Relaxed structures: Mg3Ta on amorphous HfO2

The learned potential PET-MAD made the oxide and the electrode by melting and quenching. DFT then relaxed the atoms toward forces of 0.1 eV/Å.

A periodic stack of oxide and electrode (Hf42Mg41O84Ta14), relaxed in r2SCAN:
181
Lattice="10.5 0 0 0 10.5 0 0 0 26.6227" pbc="T T T"
O 10.029 0.211 0.025
Hf 8.498 5.566 0.11
O 4.125 3.666 0.195
Hf 3.075 1.912 0.339
O 1.578 5.894 0.335
Hf 6.549 2.868 0.573
Hf 5.622 10.277 0.636
Hf 5.876 6.929 0.842
O 8.467 3.576 0.879
O 1.54 8.516 0.877
O 4.393 8.611 0.95
O 7.048 8.802 0.955
O 9.548 8.208 1.168
O 4.015 6.162 1.278
O 4.987 1.653 1.51
Hf 0.051 3.478 1.516
O 2.272 0.559 1.606
O 9.962 5.401 1.587
Hf 0.375 10.026 1.756
O 7.551 6.245 1.887
O 2.154 3.196 1.958
Hf 0.662 7 2.103
O 5.808 4.13 2.167
Hf 3.847 4.474 2.273
O 0.003 1.649 2.4
O 7.384 2.165 2.655
Hf 7.985 8.305 2.72
O 5.845 10.132 2.695
O 8.987 10.116 2.839
O 5.793 7.567 3.017
O 2.47 7.687 3.128
Hf 4.187 8.877 3.17
Hf 7.496 4.329 3.309
Hf 2.247 1.477 3.493
Hf 5.609 1.503 3.592
O 1.294 5.466 3.684
O 9.672 7.404 3.651
Hf 8.956 1.382 3.804
O 9.384 3.57 3.838
O 3.896 2.828 3.851
O 1.122 10.238 3.894
O 3.849 0.274 4.016
O 4.261 5.486 4.079
O 7.539 5.858 4.561
O 6.273 3.414 4.697
O 7.465 8.574 4.685
O 7.134 0.841 4.82
O 1.185 2.357 4.896
Hf 2.591 6.668 4.889
Hf 0.57 4.191 5.141
O 4.188 8.047 5.069
Hf 5.942 6.991 5.168
Hf 9.008 7.057 5.535
Hf 4.531 4.011 5.585
O 9.536 0.67 5.675
O 1.292 7.834 5.776
Hf 0.815 9.76 5.828
O 2.445 4.775 5.975
O 9.882 5.43 6.214
Hf 7.731 9.981 6.18
O 5.324 5.587 6.533
O 9.522 8.784 6.464
O 7.249 7.389 6.728
O 2.393 10.467 6.845
O 3.992 2.583 6.91
O 5.953 10.216 7.087
Hf 4.194 0.648 7.378
Mg 9.825 1.608 7.532
Mg 2.257 3.546 7.816
Mg 9.617 4.99 8.158
Mg 6.496 6.259 8.188
Mg 9.783 8.681 8.454
Mg 1.663 0.238 8.938
Mg 6.769 10.053 9.022
Mg 7.662 2.586 9.375
Mg 3.997 8.272 9.817
Ta 0.133 3.071 9.906
Ta 9.581 0.367 10.239
Mg 4.251 0.755 10.546
Mg 1.01 5.95 10.454
Mg 3.07 3.684 10.883
Mg 5.657 5.965 10.947
Ta 8.68 4.825 11.004
Mg 8.84 7.978 10.994
Mg 1.406 8.888 11.624
Mg 6.132 3.258 11.834
Mg 7.018 10.445 11.852
Mg 1.333 1.313 11.972
Ta 8.96 2.247 12.019
Mg 0.748 4.105 12.752
Mg 4.484 8.969 12.991
Mg 3.396 5.944 13.089
Mg 7.195 6.943 13.104
Ta 9.674 10.16 13.101
Mg 10.152 6.963 13.547
Ta 8.577 4.383 13.777
Mg 3.609 2.741 13.976
Mg 6.811 1.813 14.201
Ta 5.817 4.677 14.525
Mg 1.758 0.193 14.621
Ta 9.819 1.885 14.729
Mg 7.339 9.277 14.655
Mg 2.294 7.834 15.089
Ta 5.307 7.229 15.397
Mg 0.41 4.704 15.696
Mg 4.651 10.345 15.818
Ta 8.075 6.42 15.907
Mg 9.906 9.391 16.038
Ta 3.65 5.193 16.107
Ta 8.015 3.657 16.195
Ta 5.278 2.97 16.627
Mg 2.269 2.494 16.74
Mg 7.548 0.907 16.783
Ta 6.15 5.445 17.537
Mg 7.018 8.554 17.569
Mg 10.098 1.941 17.729
Mg 0.701 7.018 17.661
Mg 3.767 7.663 17.81
Mg 1.993 10.214 18.151
Mg 4.899 0.668 18.623
Mg 7.188 2.953 19.038
Mg 3.573 4.578 18.98
O 8.037 8.576 19.33
O 10.476 6.654 19.444
O 7.063 4.978 19.479
Hf 8.418 6.604 19.478
O 3.016 0.652 19.793
Hf 1.674 2.258 20.193
O 1.855 4.28 20.446
O 5.514 10.024 20.357
O 4.598 4.576 20.687
O 6.862 7.081 20.948
O 0.069 1.986 21.146
Hf 7.234 9.171 21.061
Hf 0.726 6.05 21.201
O 9.23 5.689 21.415
O 9.044 10.176 21.425
Hf 4.191 0.513 21.473
Hf 6.366 5.171 21.484
Hf 8.649 1.712 21.635
O 3.07 2.283 21.797
O 7.665 3.609 21.892
O 2.713 6.223 21.885
Hf 3.26 4.276 22.208
O 0.715 7.865 22.274
O 6.938 0.782 22.377
O 2.926 9.77 22.358
O 7.829 8.515 22.941
O 0.627 4.849 23.021
O 4.86 7.757 22.96
O 5.064 4.589 23.084
Hf 2.862 7.825 23.055
Hf 9.869 9.177 23.087
Hf 9.001 4.645 23.158
O 4.638 0.85 23.471
O 7.274 5.769 23.453
O 0.724 0.112 23.741
O 9.344 2.647 23.651
Hf 6.467 7.55 24.084
Hf 2.897 0.207 24.281
Hf 6.535 0.874 24.339
O 2.958 4.128 24.389
O 8.647 0.22 24.483
O 2.151 6.686 24.621
O 9.76 8.314 24.867
O 2.992 8.9 24.929
Hf 10.311 1.42 24.986
Hf 1.191 4.99 25.045
O 6.114 2.787 25.104
Hf 4.935 4.536 25.064
O 9.599 5.262 25.081
O 6.381 9.462 25.151
O 1.911 1.558 25.382
O 4.891 6.628 25.513
O 7.52 7.173 25.899
O 4.205 0.582 25.963
Hf 8.577 9.238 26.08
O 0.419 3.242 26.235
O 6.539 4.902 26.454
Hf 2.878 7.44 26.451
O 7.126 0.966 26.573

A periodic stack of oxide and electrode (Hf42Mg41O84Ta14), relaxed in r2SCAN:
181
Lattice="10.5 0 0 0 10.5 0 0 0 26.3029" pbc="T T T"
Hf 0.856 3.811 0.04
Hf 0.997 0.253 0.067
O 2.747 1.403 0.097
O 2.911 4.26 0.131
O 5.626 4.012 0.179
O 9.402 7.779 0.253
O 7.21 9.106 0.3
O 4.477 9.457 0.268
O 9.473 0.627 0.435
O 7.888 5.734 0.514
Hf 4.425 5.63 0.614
Hf 7.793 3.761 0.727
O 3.014 7.097 0.697
O 5.445 1.467 1.256
Hf 0.865 7.386 1.253
Hf 3.63 2.729 1.406
O 9.739 3.137 1.399
O 5.607 7.088 1.52
Hf 7.654 7.553 1.573
O 1.701 3.169 2.028
O 0.876 0.413 2.136
Hf 4.281 8.597 2.195
Hf 9.563 1.315 2.411
O 4.281 4.644 2.371
O 2.273 8.704 2.379
O 7.384 3.111 2.566
O 0.694 5.86 2.676
O 10.164 8.287 2.727
O 7.836 0.476 3.013
Hf 6.026 1.518 3.214
O 4.925 10.184 3.218
O 8.061 6.003 3.338
O 7.121 8.402 3.301
O 4.078 2.314 3.367
Hf 0.965 4.014 3.739
Hf 1.224 9.622 3.805
O 9.678 2.685 3.975
Hf 10.057 6.854 4.215
O 4.112 7.975 4.153
Hf 4.339 4.194 4.335
O 10.014 0.143 4.384
Hf 8.135 4.077 4.388
O 2.498 5.029 4.625
O 6.172 3.237 4.672
Hf 7.99 9.802 4.821
O 10.043 4.96 4.884
Hf 6.8 6.965 4.877
O 1.263 7.791 4.917
O 2.654 10.455 4.95
O 6.306 0.651 5.114
O 4.996 5.905 5.149
O 1.349 2.581 5.185
O 8.764 7.953 5.251
Hf 4.649 9.669 5.35
Hf 3.058 6.9 5.55
O 7.571 5.428 5.841
O 6.383 8.698 5.804
Hf 9.924 1.712 5.949
O 8.217 2.877 6.139
O 4.082 3.142 6.168
Hf 2.646 1.571 6.321
O 8.624 0.239 6.53
Hf 5.934 2.18 6.535
O 3.681 8.385 6.704
O 4.487 0.672 6.848
O 0.91 0.752 7.03
Mg 8.037 4.444 7.475
Mg 3.973 4.454 7.771
Mg 0.54 9.659 8.172
Mg 8.088 0.428 8.486
Mg 1.153 5.435 8.657
Mg 3.248 8.02 8.674
Mg 1.324 1.958 8.975
Mg 4.336 0.855 9.075
Mg 6.227 3.287 9.502
Mg 8.89 5.923 9.898
Mg 9.328 2.887 9.982
Mg 5.804 6.216 10.12
Mg 3.203 3.784 10.51
Ta 0.528 7.893 10.463
Mg 7.929 8.52 10.629
Ta 10.025 0.057 10.816
Ta 2.238 9.991 10.854
Mg 7.1 0.954 11.297
Mg 5 9.145 11.289
Ta 0.53 4.801 11.667
Ta 1.347 2.011 11.901
Mg 2.833 6.853 12.017
Mg 8.1 4.474 12.258
Mg 5.229 4.337 12.578
Mg 4.122 1.312 12.735
Ta 9.734 7.09 12.661
Ta 9.536 1.821 12.842
Ta 0.643 9.455 12.943
Mg 6.368 7.177 13.096
Ta 2.524 4.009 13.45
Mg 8.135 9.728 13.571
Mg 6.965 2.226 14.052
Ta 10.352 4.139 14.182
Mg 3.342 8.814 14.197
Ta 1.126 6.505 14.669
Ta 3.859 5.859 14.84
Mg 1.766 1.576 14.913
Mg 6.825 5.011 15.094
Ta 4.352 3.241 15.242
Mg 8.746 7.156 15.349
Mg 5.142 0.388 15.688
Mg 9.418 1.35 15.806
Mg 0.547 9.22 15.951
Mg 5.745 7.903 16.107
Ta 1.864 4.392 16.433
Mg 9.479 4.2 16.947
Mg 6.698 2.762 16.977
Mg 2.681 7.339 17.163
Mg 4.621 5.138 17.587
Mg 0.052 6.713 17.671
Mg 8.495 9.299 17.688
Mg 3.733 2.32 17.912
Mg 7.475 6.225 18.047
Mg 0.765 2.212 18.384
O 1.544 7.2 19.133
O 1.408 0.416 19.308
Hf 1.943 5.092 19.434
Mg 8.226 3.392 19.501
O 3.909 5.294 19.594
O 9.121 9.469 19.606
Hf 0.713 9.053 19.817
O 4.051 1.87 19.866
O 1.321 3.038 20.308
O 7.756 1.676 20.508
Hf 5.559 5.81 20.512
O 6.424 3.921 20.726
Hf 2.369 1.283 20.873
O 9.325 4.154 20.973
Hf 5.737 1.847 21.086
Hf 8.493 10.415 21.193
O 6.147 10.362 21.284
O 0.264 7.846 21.449
O 2.508 9.566 21.393
O 5.232 7.692 21.468
O 1.803 5.161 21.719
O 10.485 10.385 21.667
O 7.259 6.138 21.868
Hf 4.523 9.447 22.07
Hf 0.424 3.685 22.227
Hf 9.077 7.109 22.204
O 4.021 1.07 22.299
Hf 7.809 4.06 22.358
O 4.622 5.472 22.44
O 8.241 8.907 22.537
O 1.607 2.008 22.646
O 6.481 2.5 22.862
O 9.237 2.568 23.051
Hf 0.94 9.107 23.071
O 9.406 5.325 23.189
Hf 2.805 5.422 23.414
Hf 5.874 6.796 23.421
O 2.324 7.455 23.647
O 4.987 8.733 23.883
O 3.778 3.508 23.985
O 10.086 7.699 23.961
O 1.25 4.328 24.14
O 6.808 4.816 24.058
Hf 2.906 1.644 24.18
O 2.483 10.095 24.204
O 7.64 7.235 24.434
O 10.238 10.25 24.464
O 7.607 0.183 24.563
Hf 5.657 3.223 24.56
O 4.876 1.282 24.802
Hf 9.112 1.675 24.817
O 4.436 6.406 24.932
Hf 8.607 8.988 24.945
Hf 9.234 5.958 25.176
O 0.692 2.013 25.257
Hf 3.325 8.32 25.252
O 9.27 3.893 25.461
O 7.298 2.254 25.742
Hf 6.046 0.264 26.041
O 1.442 8.823 26.127
O 0.474 5.803 26.256

A periodic stack of oxide and electrode (Hf42Mg41O84Ta14), relaxed in r2SCAN:
181
Lattice="10.5 0 0 0 10.5 0 0 0 25.9468" pbc="T T T"
Hf 5.454 2.247 0.041
Hf 5.787 7.273 0.132
O 1.486 0.2 0.355
O 2.418 7.886 0.641
O 4.174 0.804 0.77
O 10.174 8.13 0.885
O 1.4 5.212 1.006
O 1.901 2.633 1.211
O 4.513 3.647 1.247
O 7.083 6.055 1.232
O 4.948 8.671 1.344
O 6.575 1.478 1.534
O 9.907 2.274 1.597
O 9.312 4.877 1.72
O 4.012 6.19 1.756
O 8.95 10.149 1.961
Hf 2.293 0.865 2.259
Hf 0.61 3.873 2.281
Hf 5.257 10.408 2.464
Hf 8.279 1.523 2.629
Hf 3.25 7.87 2.605
Hf 10.12 8.688 2.869
Hf 4.414 4.645 3
Hf 7.879 5.471 3.195
O 1.252 7.431 3.161
O 1.008 10.138 3.285
O 7.997 3.431 3.55
O 2.374 4.462 3.493
O 3.889 0.901 3.562
O 8.781 7.28 3.587
O 5.993 5.517 3.674
O 6.9 0.273 3.781
O 1.346 2.048 3.751
O 4.559 8.953 3.834
O 10.489 4.553 4.181
O 9.117 1.445 4.52
Hf 1.337 6.055 4.645
O 3.293 6.745 4.582
O 4.402 3.351 4.672
O 9.715 9.26 4.856
Hf 0.371 0.495 5.125
Hf 2.371 3.096 5.173
O 8.316 5.457 5.346
Hf 9.068 3.519 5.399
Hf 4.113 10.046 5.445
Hf 7.626 0.363 5.74
Hf 8.82 7.48 5.694
O 2.275 0.27 5.912
O 0.25 6.969 6.038
O 5.508 0.783 6.055
O 0.453 2.559 6.057
O 7.376 8.879 6.115
O 2.272 4.922 6.171
O 7.397 2.552 6.274
Hf 5.361 2.958 6.433
Hf 3.91 6.427 6.523
O 4.501 8.394 6.611
O 9.506 0.389 6.846
O 5.227 4.989 6.801
O 3.365 2.592 6.96
Mg 6.341 8.329 7.723
Mg 2.734 0.921 7.899
Mg 10.339 1.945 7.874
Mg 0.717 7.077 8.027
Mg 2.335 4.037 8.155
Mg 7.535 2.571 8.555
Mg 9.187 9.823 8.572
Mg 5.883 5.352 8.746
Mg 3.732 8.825 8.729
Mg 10.086 4.323 9.542
Mg 8.443 7.041 9.517
Mg 3.135 6.365 9.684
Mg 6.46 10.434 9.804
Mg 4.684 2.823 9.982
Mg 1.519 1.74 10.323
Mg 1.02 9.297 10.575
Ta 5.733 7.64 10.796
Mg 9.189 1.437 10.927
Mg 7.488 4.322 10.928
Mg 3.791 10.452 11.19
Ta 2.17 4.24 11.295
Mg 0.289 6.58 11.534
Ta 8.495 9.169 11.69
Ta 4.804 5.141 11.96
Mg 6.431 1.762 12.118
Ta 3.361 7.529 12.263
Ta 10.045 3.893 12.539
Ta 7.78 6.762 12.534
Ta 3.673 2.598 12.874
Ta 6.046 9.4 12.875
Ta 1.03 1.608 13.187
Mg 0.455 8.8 13.457
Ta 2.021 4.757 13.774
Mg 8.616 0.943 13.929
Mg 7.311 4.126 13.861
Ta 5.394 7.025 13.909
Mg 3.257 10.163 14.052
Mg 9.91 6.029 14.608
Mg 8.195 8.63 14.733
Mg 5.508 1.378 15.08
Ta 10.298 3.098 15.123
Mg 4.606 4.447 15.245
Mg 2.656 7.406 15.234
Ta 2.431 2.369 15.374
Mg 0.611 0.091 15.839
Mg 7.245 6.143 16.024
Mg 5.555 8.806 16.415
Mg 7.719 2.98 16.632
Mg 1.704 4.943 16.704
Mg 10.458 7.863 16.903
Mg 8.558 0.152 17.115
Mg 3.282 0.061 17.201
Mg 0.39 2.23 17.841
Mg 9.516 5.148 17.994
O 0.168 7.97 18.924
O 7.953 5.822 19.173
Hf 0.782 9.821 19.203
O 2.839 10.133 19.283
O 4.999 1.031 19.582
O 3.288 3.762 19.595
Hf 4.884 9.461 19.667
O 0.961 2.24 19.802
Hf 3.061 1.799 19.903
O 6.91 9.236 19.918
O 5.127 7.23 19.957
Mg 1.406 4.206 20.093
O 10.099 4.996 20.07
Hf 7.154 7.177 20.244
O 7.996 2.478 20.275
O 5.994 4.294 20.274
Hf 4.224 5.397 20.419
O 2.209 6.024 20.487
O 9.994 0.109 20.551
Hf 0.463 6.934 20.664
Hf 8.257 4.352 20.821
Hf 6.047 2.31 20.852
O 8.916 8.008 21.22
O 1.33 8.682 21.214
Hf 8.201 9.998 21.38
O 2.121 0.911 21.613
Hf 0.106 1.764 21.735
O 4.15 2.418 21.678
O 6.47 0.559 21.824
O 4.315 9.322 21.807
O 7.415 5.989 21.898
O 1.507 3.533 22.149
O 4.452 5.405 22.334
O 9.447 3.474 22.406
O 10.313 6.232 22.49
Hf 2.481 9.608 22.514
O 8.92 0.932 22.65
O 6.807 3.313 22.668
O 7.293 8.877 22.952
Hf 2.867 2.294 23.254
Hf 8.613 7.228 23.29
Hf 5.615 10.016 23.407
O 0.899 1.367 23.649
Hf 0.427 4.585 23.627
Hf 5.716 4.819 23.666
O 3.632 0.44 23.907
Hf 8.149 2.258 23.949
O 2 8.778 24.25
O 9.811 8.56 24.283
O 4.361 3.289 24.448
O 1.885 5.841 24.439
O 6.416 1.073 24.523
O 7.145 6.187 24.467
O 4.844 8.675 24.714
O 1.813 3.361 24.771
O 9.63 3.486 24.93
O 9.722 6.055 24.86
O 4.668 5.786 25.176
O 9.133 0.949 25.319
Hf 0.902 7.414 25.311
O 7.006 3.579 25.353
Hf 0.507 1.861 25.685
O 7.299 8.611 25.824
Hf 3.263 9.566 25.845
Hf 3.014 4.737 25.898
Hf 8.359 5.042 25.939
Hf 8.958 9.515 25.911
